Relaxed structures from a DFT study of an N vacancy near the interface of Si3N4 on Si(001)

They can include metastable forms and reference structures, such as a clean host or a free molecule. Learned potentials proposed many of the starting structures, and made any amorphous part.

A reaction's end (H20N71Si163, charge +1), relaxed in r2SCAN:
254
Lattice="11.5491 0 0 0 11.5491 0 0.5542 0.4135 28.1478" pbc="T T T"
N 6.858 3.528 0.021
N 11.388 5.012 0.084
Si 6.565 8.951 0.059
N 6.553 10.64 0.127
H 0.102 5.972 0.272
N 4.035 3.937 0.488
N 4.157 0.21 0.583
Si 9.717 0.45 0.814
Si 9.919 4.538 0.982
Si 9.721 8.463 0.977
Si 2.475 3.451 1.154
Si 5.647 3.793 1.219
Si 2.544 11.512 1.237
Si 2.812 7.715 1.326
Si 5.645 11.409 1.427
Si 5.209 7.823 1.548
Si 9.969 2.358 2.227
Si 2.121 5.653 2.345
Si 9.765 6.375 2.373
Si 5.887 5.799 2.512
Si 9.633 10.194 2.493
Si 5.994 1.911 2.582
Si 2.16 9.627 2.574
Si 2.263 1.792 2.708
Si 5.717 9.665 2.935
Si 8.036 2.148 3.73
Si 0.181 6.04 3.699
Si 0.201 2.134 3.796
Si 7.873 6.037 3.775
Si 0.101 9.869 3.772
Si 3.964 5.756 3.888
Si 7.825 9.833 3.958
Si 4.144 1.917 4.057
Si 3.836 9.719 4.22
Si 0.183 4.094 5.113
Si 7.928 4.064 5.12
Si 0.167 7.908 5.139
Si 0.166 0.208 5.197
Si 7.892 0.255 5.229
Si 7.852 7.87 5.244
Si 4.044 3.912 5.304
Si 3.946 7.683 5.318
Si 4.004 0.106 5.494
Si 9.828 4.039 6.516
Si 9.811 7.837 6.548
Si 9.81 0.159 6.599
Si 2.061 4.013 6.568
Si 6.018 4.013 6.562
Si 2.018 7.824 6.614
Si 5.928 7.819 6.6
Si 2.012 0.184 6.692
Si 6.011 0.167 6.686
Si 9.812 2.129 7.914
Si 9.815 5.928 7.932
Si 9.81 9.744 7.941
Si 2.036 2.134 7.991
Si 5.975 2.128 7.981
Si 2.053 5.912 7.965
Si 5.967 5.912 7.961
Si 2.064 9.745 7.973
Si 5.971 9.735 7.974
Si 4.007 2.133 9.298
Si 7.911 2.125 9.312
Si 4.008 5.936 9.289
Si 7.893 5.924 9.307
Si 11.707 5.908 9.34
Si 7.893 9.709 9.327
Si 11.711 9.72 9.348
Si 4.014 9.751 9.302
Si 11.681 2.126 9.352
Si 4.011 0.159 10.592
Si 7.902 11.698 10.586
Si 11.705 11.695 10.624
Si 4.001 4.049 10.684
Si 7.89 4.042 10.707
Si 11.709 4.035 10.745
Si 4.014 7.826 10.699
Si 7.883 7.793 10.731
Si 11.721 7.794 10.745
Si 5.962 11.715 11.892
Si 2.091 0.176 11.952
Si 5.929 4.056 12.033
Si 9.793 11.644 11.974
Si 9.794 4.043 12.102
Si 2.107 4.055 12.092
Si 2.112 7.81 12.116
Si 5.931 7.802 12.084
Si 9.797 7.761 12.117
Si 9.805 2.03 13.281
Si 2.133 2.075 13.343
Si 5.922 2.067 13.257
Si 2.063 9.83 13.33
Si 5.99 9.831 13.274
Si 9.782 9.734 13.368
Si 5.905 5.893 13.541
Si 2.13 5.908 13.591
Si 9.799 5.893 13.604
Si 7.849 1.976 14.539
Si 11.725 2.018 14.616
Si 4.051 9.954 14.551
Si 4.069 2.091 14.696
Si 7.855 9.709 14.708
Si 11.696 9.777 14.719
Si 7.812 5.839 14.94
Si 11.76 5.915 14.997
Si 4.039 5.896 15.059
Si 4.098 8.165 15.971
Si 7.86 11.689 15.964
Si 11.653 11.718 16.047
Si 7.848 3.718 16.063
Si 11.717 3.792 16.139
Si 4.055 11.76 16.086
Si 7.75 7.848 16.204
Si 11.797 7.978 16.25
Si 4.094 3.732 16.391
H 9.618 9.852 17.113
Si 9.696 0.692 17.32
Si 9.756 3.145 17.282
Si 9.719 8.37 17.351
Si 2.321 8.619 17.381
Si 6.029 11.644 17.413
Si 2.057 11.711 17.359
Si 2.019 3.169 17.487
Si 5.847 8.463 17.498
Si 6.149 3.163 17.63
N 6.038 10.073 18.214
N 2.145 10.195 18.261
N 1.821 1.628 18.406
N 6.255 1.512 18.475
H 1.935 4.225 18.538
N 2.662 7.336 18.526
H 11.755 5.328 18.646
N 5.523 7.273 18.732
N 9.612 3.973 18.878
N 6.514 4.305 18.942
H 6.297 6.64 18.907
H 6.764 10.042 18.939
H 11.481 7.392 18.976
Si 4.051 6.718 19.411
N 3.854 4.981 19.512
N 11.17 10.022 19.527
Si 10.027 11.329 19.499
Si 1.283 7.347 19.553
Si 8.069 4.082 19.675
Si 11.049 4.546 19.666
Si 9.837 8.86 19.654
Si 1.302 10.181 19.807
Si 0.996 1.537 19.955
N 10.864 1.161 20.129
H 10.229 1.952 20.101
Si 6.382 1.666 20.238
Si 5.262 4.239 20.203
N 8.828 10.259 20.236
N 0.815 3.374 20.426
Si 2.37 4.709 20.47
N 7.758 2.648 20.647
N 1.638 8.723 20.565
N 5.037 2.648 20.712
N 1.653 6.238 20.753
N 1.675 11.62 20.768
H 4.022 10.239 20.889
N 9.254 7.857 20.98
H 6.152 8.674 21.047
N 8.31 5.107 21.057
N 4.086 7.106 21.182
N 10.838 5.188 21.258
N 6.006 0.562 21.547
Si 2.531 7.667 21.539
H 6.504 5.717 21.56
Si 8.359 9.305 21.635
N 5.735 5.064 21.651
Si 9.474 6.245 21.683
N 6.635 9.247 21.735
N 3.998 10.393 21.899
Si 8.31 3.634 21.97
Si 11.31 3.64 21.972
N 3.104 4.375 21.962
Si 4.902 1.787 22.206
Si 2.674 11.477 22.244
N 9.854 2.874 22.292
Si 4.289 5.7 22.261
Si 5.704 10.577 22.319
N 3.19 1.57 22.441
H 11.596 8.796 22.543
H 11.044 11.545 22.798
Si 2.543 3.083 22.941
N 0.834 3.044 23.136
N 2.397 8.039 23.121
N 11.294 7.979 23.063
N 8.965 9.572 23.264
N 9.233 6.468 23.413
N 8.039 3.818 23.674
N 8.249 0.968 23.833
N 5.462 2.064 23.846
Si 9.159 2.425 23.827
N 2.088 10.815 23.79
N 10.903 11.536 23.806
Si 9.806 8.112 23.851
N 4.225 5.949 23.956
Si 1.083 7.425 23.959
N 6.066 10.838 24.019
N 1.342 5.782 24.113
H 4.452 7.916 24.241
Si 9.24 11.104 24.195
Si 2.673 9.229 24.308
Si 6.615 0.901 24.456
N 3.062 3.526 24.475
Si 8.392 5.332 24.482
H 0.602 5.278 24.603
N 4.315 8.828 24.666
Si 12.003 2.746 24.797
Si 2.822 5.222 24.787
Si 0.806 11.533 24.773
N 7.039 6.287 24.907
N 10.304 2.523 25.014
Si 4.482 2.799 25.122
Si 5.495 5.641 25.062
N 1.409 8.435 25.335
Si 5.568 9.767 25.293
N 1.312 1.485 25.496
N 10.1 8.405 25.567
N 5.238 4.147 25.836
N 11.965 4.071 25.883
N 8.815 10.852 25.863
N 9.128 4.878 25.998
N 11.889 10.718 26.148
N 6.59 1.014 26.198
Si 10.319 3.711 26.223
N 3.937 1.708 26.328
N 6.993 8.841 26.28
Si 11.668 9.041 26.275
Si 8.821 9.237 26.365
N 2.807 5.372 26.52
Si 6.781 7.08 26.463
N 4.754 10.566 26.527
N 5.199 6.533 26.6
Si 2.312 1.709 26.931
Si 5.052 0.616 27.015
H 4.056 10.019 27.014
Si 8.01 11.945 27.048
Si 4.436 5.084 27.109
Si 1.416 4.565 27.164
H 10.266 3.221 27.596
Si 8.593 5.07 27.677
N 7.819 6.58 27.689
Si 11.999 11.076 27.832
N 9.044 1.33 27.913
N 2.066 3.173 27.927
H 2.988 8.313 28.042
N 11.607 9.248 28.034
N 2.038 11.879 27.987
H 7.752 2.973 28.12
H 8.407 7.305 28.086
N 8.846 9.01 28.072

A reaction's end (H20N71Si163, charge +1), relaxed in HSE06:
254
Lattice="11.5491 0 0 0 11.5491 0 0.5542 0.4135 28.1478" pbc="T T T"
N 6.868 3.538 0.025
Si 6.561 8.951 0.037
N 11.404 5.001 0.102
N 6.541 10.64 0.12
H 0.089 5.973 0.258
N 4.042 3.951 0.488
N 4.152 0.221 0.578
Si 9.708 0.451 0.818
Si 9.922 4.535 0.971
Si 9.717 8.478 0.965
Si 2.483 3.459 1.144
Si 5.652 3.802 1.214
Si 2.539 11.524 1.225
Si 2.817 7.717 1.341
Si 5.636 11.408 1.418
Si 5.212 7.826 1.549
Si 9.962 2.36 2.223
Si 2.123 5.652 2.345
Si 9.765 6.378 2.361
Si 5.888 5.802 2.512
Si 9.631 10.197 2.494
Si 5.989 1.912 2.574
Si 2.163 9.637 2.571
Si 2.261 1.8 2.701
Si 5.712 9.668 2.932
Si 8.03 2.148 3.726
Si 0.178 6.038 3.693
Si 0.197 2.136 3.788
Si 7.874 6.039 3.771
Si 0.101 9.868 3.768
Si 3.963 5.759 3.886
Si 7.82 9.835 3.956
Si 4.141 1.92 4.052
Si 3.833 9.724 4.22
Si 0.175 4.094 5.108
Si 7.921 4.065 5.116
Si 0.163 7.906 5.133
Si 0.161 0.209 5.19
Si 7.886 0.256 5.226
Si 7.847 7.871 5.242
Si 4.038 3.914 5.302
Si 3.942 7.685 5.317
Si 3.998 0.111 5.492
Si 9.82 4.035 6.512
Si 9.807 7.834 6.543
Si 9.805 0.157 6.593
Si 2.053 4.011 6.564
Si 6.012 4.012 6.562
Si 2.011 7.822 6.61
Si 5.924 7.82 6.602
Si 2.004 0.185 6.687
Si 6.005 0.167 6.684
Si 9.802 2.124 7.91
Si 9.806 5.923 7.927
Si 9.803 9.742 7.935
Si 2.024 2.132 7.989
Si 5.966 2.125 7.981
Si 2.041 5.909 7.962
Si 5.959 5.91 7.962
Si 2.051 9.745 7.966
Si 5.964 9.739 7.978
Si 3.995 2.128 9.296
Si 7.902 2.116 9.311
Si 3.996 5.932 9.287
Si 7.887 5.917 9.307
Si 11.694 5.901 9.338
Si 3.999 9.747 9.297
Si 7.892 9.712 9.328
Si 11.7 9.716 9.346
Si 11.668 2.12 9.35
Si 3.991 11.701 10.589
Si 7.899 11.699 10.599
Si 11.688 11.69 10.625
Si 3.987 4.044 10.681
Si 7.882 4.028 10.706
Si 11.693 4.027 10.744
Si 3.995 7.823 10.697
Si 7.872 7.792 10.722
Si 11.705 7.789 10.742
Si 5.943 11.693 11.886
Si 5.919 4.046 12.025
Si 9.791 11.646 11.999
Si 2.07 11.716 11.952
Si 2.09 4.049 12.089
Si 9.783 4.031 12.111
Si 2.091 7.802 12.116
Si 5.918 7.799 12.069
Si 9.78 7.76 12.111
Si 5.913 2.048 13.236
Si 9.803 2.032 13.325
Si 2.114 2.069 13.341
Si 2.03 9.823 13.33
Si 5.97 9.814 13.279
Si 9.757 9.725 13.377
Si 5.897 5.893 13.517
Si 2.103 5.896 13.591
Si 9.769 5.889 13.593
Si 7.821 1.951 14.54
Si 4.02 9.918 14.544
Si 4.055 2.048 14.674
Si 11.749 2.03 14.681
Si 7.83 9.694 14.723
Si 11.667 9.771 14.728
Si 7.786 5.842 14.934
Si 4.039 5.879 15.026
Si 11.716 5.928 14.991
Si 7.787 3.709 16.031
Si 4.05 8.136 15.977
Si 7.837 11.673 15.979
Si 4.039 11.724 16.071
Si 11.622 11.703 16.073
Si 11.639 3.847 16.213
Si 7.722 7.839 16.224
Si 4.111 3.713 16.346
Si 11.756 7.979 16.265
H 1.973 5.484 16.666
H 9.598 9.878 17.082
Si 9.664 0.708 17.339
Si 2.008 3.028 17.335
Si 9.66 3.161 17.29
H 2.194 5.879 17.268
Si 2.049 11.665 17.347
Si 9.691 8.401 17.364
Si 2.277 8.604 17.409
Si 6.001 11.613 17.424
Si 5.792 8.424 17.503
Si 6.117 3.127 17.626
N 5.997 10.037 18.214
N 2.15 10.179 18.271
N 1.847 1.624 18.363
N 6.223 1.493 18.47
N 2.579 7.355 18.584
N 5.423 7.196 18.688
N 9.5 4.074 18.805
H 6.172 6.526 18.82
N 6.406 4.291 18.921
H 11.393 7.439 19.041
H 6.701 10.003 18.955
Si 11 4.854 19.397
Si 3.955 6.677 19.418
N 3.672 4.916 19.461
N 11.184 10.054 19.513
Si 10.058 11.368 19.512
Si 1.199 7.332 19.621
Si 7.986 4.126 19.651
Si 9.855 8.897 19.664
Si 1.311 10.188 19.822
Si 1.071 1.575 19.97
H 10.322 2.022 19.963
N 10.928 1.215 20.062
Si 6.36 1.682 20.237
Si 5.133 4.204 20.168
N 8.867 10.296 20.262
N 1.017 3.325 20.472
N 7.722 2.686 20.617
Si 2.279 4.69 20.563
N 1.602 8.733 20.6
N 4.983 2.616 20.696
N 1.617 6.257 20.836
N 1.711 11.632 20.757
H 4.026 10.24 20.914
N 8.263 5.141 21.037
N 9.269 7.881 20.976
H 6.153 8.651 21.108
N 10.801 5.174 21.157
N 4.055 7.093 21.166
H 6.498 5.64 21.449
N 6.015 0.585 21.558
N 5.674 5.063 21.56
Si 2.512 7.673 21.558
Si 8.376 9.325 21.638
Si 9.476 6.244 21.654
N 6.652 9.282 21.727
Si 11.33 3.646 21.848
Si 8.337 3.651 21.924
N 4.013 10.414 21.918
N 3.124 4.399 21.996
Si 4.891 1.791 22.216
N 9.87 2.876 22.229
Si 4.286 5.71 22.259
Si 5.718 10.6 22.326
Si 2.682 11.491 22.255
N 3.186 1.578 22.469
H 11.616 8.789 22.536
H 11.043 11.549 22.801
Si 2.527 3.098 22.941
N 0.817 3.103 23.11
N 11.312 7.989 23.075
N 2.416 8.056 23.139
N 8.978 9.586 23.264
N 9.238 6.483 23.391
N 8.07 3.834 23.629
N 8.259 0.988 23.83
N 5.465 2.079 23.846
Si 9.187 2.441 23.778
Si 9.815 8.122 23.838
N 2.079 10.831 23.79
N 10.899 11.558 23.805
N 4.246 5.959 23.955
Si 1.099 7.444 23.976
N 6.081 10.855 24.025
N 1.365 5.806 24.134
Si 9.241 11.121 24.195
H 4.445 7.935 24.262
Si 2.675 9.256 24.315
Si 6.626 0.921 24.455
N 3.047 3.53 24.483
Si 8.406 5.34 24.457
H 0.621 5.291 24.599
N 4.317 8.853 24.676
Si 12.011 2.784 24.768
Si 2.84 5.229 24.789
Si 0.8 11.558 24.769
N 7.05 6.282 24.904
N 10.315 2.555 24.978
Si 4.473 2.802 25.119
Si 5.505 5.643 25.063
N 1.414 8.464 25.342
Si 5.579 9.784 25.295
N 1.305 1.511 25.482
N 10.101 8.422 25.558
N 5.229 4.151 25.831
N 11.966 4.089 25.882
N 8.807 10.864 25.859
N 9.128 4.888 25.982
N 11.88 10.745 26.145
N 6.591 1.027 26.198
Si 10.32 3.721 26.204
N 3.935 1.707 26.32
N 6.997 8.846 26.277
Si 11.662 9.068 26.264
Si 8.823 9.25 26.356
N 2.816 5.383 26.524
Si 6.794 7.08 26.454
N 4.77 10.572 26.536
N 5.215 6.531 26.596
Si 2.309 1.721 26.918
Si 8.004 0.4 27.049
Si 5.056 0.625 27.012
H 4.06 10.029 27.005
Si 4.44 5.088 27.106
Si 1.424 4.571 27.159
H 10.24 3.208 27.571
Si 8.598 5.075 27.66
N 7.827 6.588 27.686
Si 11.99 11.093 27.828
N 9.034 1.326 27.927
N 2.079 3.182 27.92
N 11.599 9.272 28.023
N 2.027 11.896 27.982
H 7.759 2.984 28.122
H 8.422 7.314 28.069
H 2.991 8.311 28.06
N 8.843 9.018 28.062

A reaction's end (H20N71Si163, charge +1), relaxed in HSE06:
254
Lattice="11.5491 0 0 0 11.5491 0 0.5542 0.4135 28.1478" pbc="T T T"
N 6.862 3.527 0.027
Si 6.554 8.944 0.044
N 11.394 4.99 0.101
N 6.537 10.632 0.122
H 0.083 5.96 0.261
N 4.038 3.942 0.49
N 4.149 0.205 0.583
Si 9.707 0.442 0.817
Si 9.917 4.527 0.984
Si 9.714 8.465 0.968
Si 2.481 3.452 1.154
Si 5.648 3.793 1.22
Si 2.538 11.51 1.235
Si 2.816 7.71 1.345
Si 5.635 11.4 1.424
Si 5.21 7.819 1.556
Si 9.961 2.35 2.228
Si 2.122 5.646 2.348
Si 9.766 6.372 2.368
Si 5.888 5.795 2.516
Si 9.632 10.19 2.493
Si 5.988 1.905 2.579
Si 2.163 9.627 2.58
Si 2.262 1.79 2.707
Si 5.715 9.662 2.937
Si 8.031 2.142 3.729
Si 0.18 6.035 3.697
Si 0.198 2.131 3.793
Si 7.875 6.034 3.774
Si 0.101 9.865 3.771
Si 3.963 5.753 3.887
Si 7.824 9.83 3.959
Si 4.142 1.914 4.058
Si 3.836 9.719 4.225
Si 0.179 4.091 5.111
Si 7.926 4.06 5.118
Si 0.166 7.903 5.137
Si 0.163 0.205 5.195
Si 7.891 0.251 5.229
Si 7.851 7.866 5.243
Si 4.042 3.91 5.304
Si 3.944 7.679 5.315
Si 4.002 0.106 5.497
Si 9.825 4.034 6.515
Si 9.811 7.832 6.546
Si 9.808 0.156 6.598
Si 2.057 4.01 6.566
Si 6.016 4.01 6.561
Si 2.016 7.821 6.612
Si 5.925 7.816 6.597
Si 2.009 0.182 6.691
Si 6.01 0.164 6.687
Si 9.809 2.125 7.912
Si 9.812 5.924 7.93
Si 9.807 9.739 7.938
Si 2.032 2.131 7.99
Si 5.973 2.125 7.98
Si 2.049 5.909 7.963
Si 5.965 5.909 7.959
Si 2.061 9.742 7.97
Si 5.968 9.731 7.972
Si 4.004 2.13 9.295
Si 7.908 2.121 9.311
Si 4.006 5.932 9.286
Si 7.89 5.92 9.304
Si 11.703 5.904 9.338
Si 4.011 9.746 9.3
Si 7.891 9.704 9.323
Si 11.708 9.716 9.346
Si 11.677 2.122 9.35
Si 4.007 0.155 10.589
Si 7.899 11.693 10.581
Si 11.701 11.691 10.621
Si 3.998 4.045 10.681
Si 7.886 4.038 10.705
Si 11.704 4.032 10.743
Si 4.011 7.822 10.697
Si 7.879 7.79 10.729
Si 11.716 7.791 10.744
Si 2.087 11.72 11.947
Si 5.959 11.709 11.888
Si 5.926 4.052 12.031
Si 9.787 11.639 11.97
Si 9.789 4.04 12.1
Si 2.103 4.05 12.088
Si 2.108 7.805 12.114
Si 5.927 7.798 12.083
Si 9.792 7.757 12.115
Si 9.798 2.024 13.276
Si 2.127 2.07 13.338
Si 5.919 2.061 13.252
Si 2.058 9.827 13.325
Si 5.987 9.827 13.273
Si 9.775 9.731 13.366
Si 5.902 5.889 13.539
Si 2.125 5.903 13.587
Si 9.794 5.89 13.602
Si 7.844 1.972 14.538
Si 4.045 9.95 14.546
Si 11.717 2.013 14.607
Si 4.065 2.083 14.688
Si 7.85 9.708 14.711
Si 11.691 9.773 14.714
Si 7.809 5.836 14.94
Si 11.755 5.911 14.993
Si 4.034 5.886 15.054
Si 4.09 8.158 15.963
Si 7.856 11.689 15.966
Si 11.65 11.716 16.039
Si 7.841 3.712 16.065
Si 11.709 3.784 16.128
Si 4.051 11.755 16.082
Si 7.747 7.848 16.204
Si 11.793 7.976 16.244
Si 4.089 3.722 16.379
H 9.624 9.867 17.096
Si 9.698 0.691 17.313
Si 9.751 3.141 17.281
Si 9.719 8.385 17.343
Si 2.314 8.618 17.376
Si 6.023 11.641 17.414
Si 2.052 11.708 17.352
Si 2.012 3.161 17.473
Si 5.836 8.457 17.492
Si 6.141 3.153 17.632
N 6.035 10.066 18.204
N 2.141 10.193 18.252
N 1.82 1.624 18.395
N 6.245 1.51 18.478
H 1.916 4.223 18.507
N 2.652 7.335 18.521
H 11.751 5.324 18.642
N 5.503 7.259 18.718
N 9.607 3.966 18.877
N 6.502 4.298 18.94
H 6.266 6.608 18.865
H 6.758 10.033 18.926
H 11.478 7.389 18.951
Si 4.034 6.71 19.408
N 3.832 4.971 19.51
Si 1.276 7.349 19.544
N 11.175 10.018 19.517
Si 10.038 11.326 19.488
Si 8.06 4.081 19.673
Si 11.045 4.54 19.663
Si 9.841 8.863 19.651
Si 1.305 10.181 19.798
Si 1.002 1.534 19.942
N 10.873 1.161 20.11
H 10.239 1.952 20.07
Si 6.374 1.676 20.24
Si 5.248 4.237 20.203
N 8.843 10.258 20.232
N 0.821 3.377 20.421
Si 2.359 4.711 20.482
N 7.75 2.656 20.648
N 1.633 8.721 20.557
N 5.029 2.648 20.719
N 1.64 6.24 20.748
N 1.681 11.621 20.759
H 4.019 10.234 20.901
N 9.261 7.862 20.979
N 8.308 5.109 21.052
H 6.16 8.683 21.052
N 4.072 7.1 21.175
N 10.832 5.179 21.256
H 6.506 5.705 21.549
Si 2.518 7.661 21.534
N 6.005 0.573 21.552
N 5.726 5.069 21.64
Si 8.367 9.312 21.631
Si 9.473 6.247 21.683
N 6.644 9.267 21.728
N 4.002 10.405 21.905
Si 8.317 3.637 21.965
Si 11.308 3.635 21.967
N 3.1 4.379 21.966
Si 4.899 1.788 22.211
Si 2.672 11.483 22.241
N 9.854 2.864 22.283
Si 4.284 5.701 22.256
Si 5.707 10.587 22.32
N 3.187 1.574 22.44
H 11.595 8.768 22.528
H 11.034 11.556 22.806
Si 2.541 3.085 22.942
N 0.833 3.052 23.134
N 2.39 8.04 23.115
N 11.291 7.963 23.062
N 8.972 9.579 23.259
N 9.22 6.475 23.41
N 8.051 3.821 23.666
N 8.247 0.973 23.843
Si 9.164 2.426 23.823
Si 9.802 8.116 23.844
N 2.076 10.822 23.78
N 10.894 11.55 23.812
N 5.457 2.06 23.851
N 4.224 5.948 23.954
Si 1.083 7.424 23.962
N 6.069 10.837 24.021
N 1.349 5.784 24.128
Si 9.236 11.107 24.2
H 4.434 7.921 24.251
Si 2.662 9.239 24.297
Si 6.612 0.899 24.461
N 3.056 3.521 24.478
Si 8.393 5.333 24.481
H 0.613 5.281 24.621
N 4.302 8.839 24.663
Si 12.01 2.754 24.797
Si 2.827 5.217 24.792
Si 0.8 11.541 24.771
N 7.036 6.275 24.913
N 10.311 2.539 25.005
Si 4.476 2.791 25.126
Si 5.489 5.638 25.063
N 1.4 8.448 25.324
Si 5.564 9.768 25.292
N 1.311 1.488 25.496
N 10.094 8.413 25.558
N 5.226 4.145 25.834
N 11.968 4.073 25.888
N 8.803 10.85 25.862
N 9.13 4.884 25.997
N 11.884 10.727 26.146
N 6.584 1.01 26.2
Si 10.32 3.717 26.222
N 3.935 1.698 26.329
N 6.987 8.835 26.28
Si 11.658 9.053 26.263
Si 8.814 9.236 26.362
N 2.807 5.369 26.525
Si 6.778 7.072 26.463
N 4.757 10.559 26.533
N 5.197 6.527 26.596
Si 2.312 1.705 26.934
Si 5.051 0.608 27.018
H 4.046 10.018 27.003
Si 4.433 5.08 27.109
Si 8 11.938 27.052
Si 1.421 4.557 27.17
H 10.249 3.206 27.59
Si 8.592 5.069 27.675
N 7.813 6.578 27.692
Si 11.989 11.077 27.83
N 9.034 1.319 27.921
N 2.077 3.169 27.929
N 11.594 9.256 28.021
N 2.027 11.88 27.99
H 7.755 2.974 28.126
H 8.403 7.306 28.08
H 2.993 8.308 28.063
N 8.837 9.005 28.066
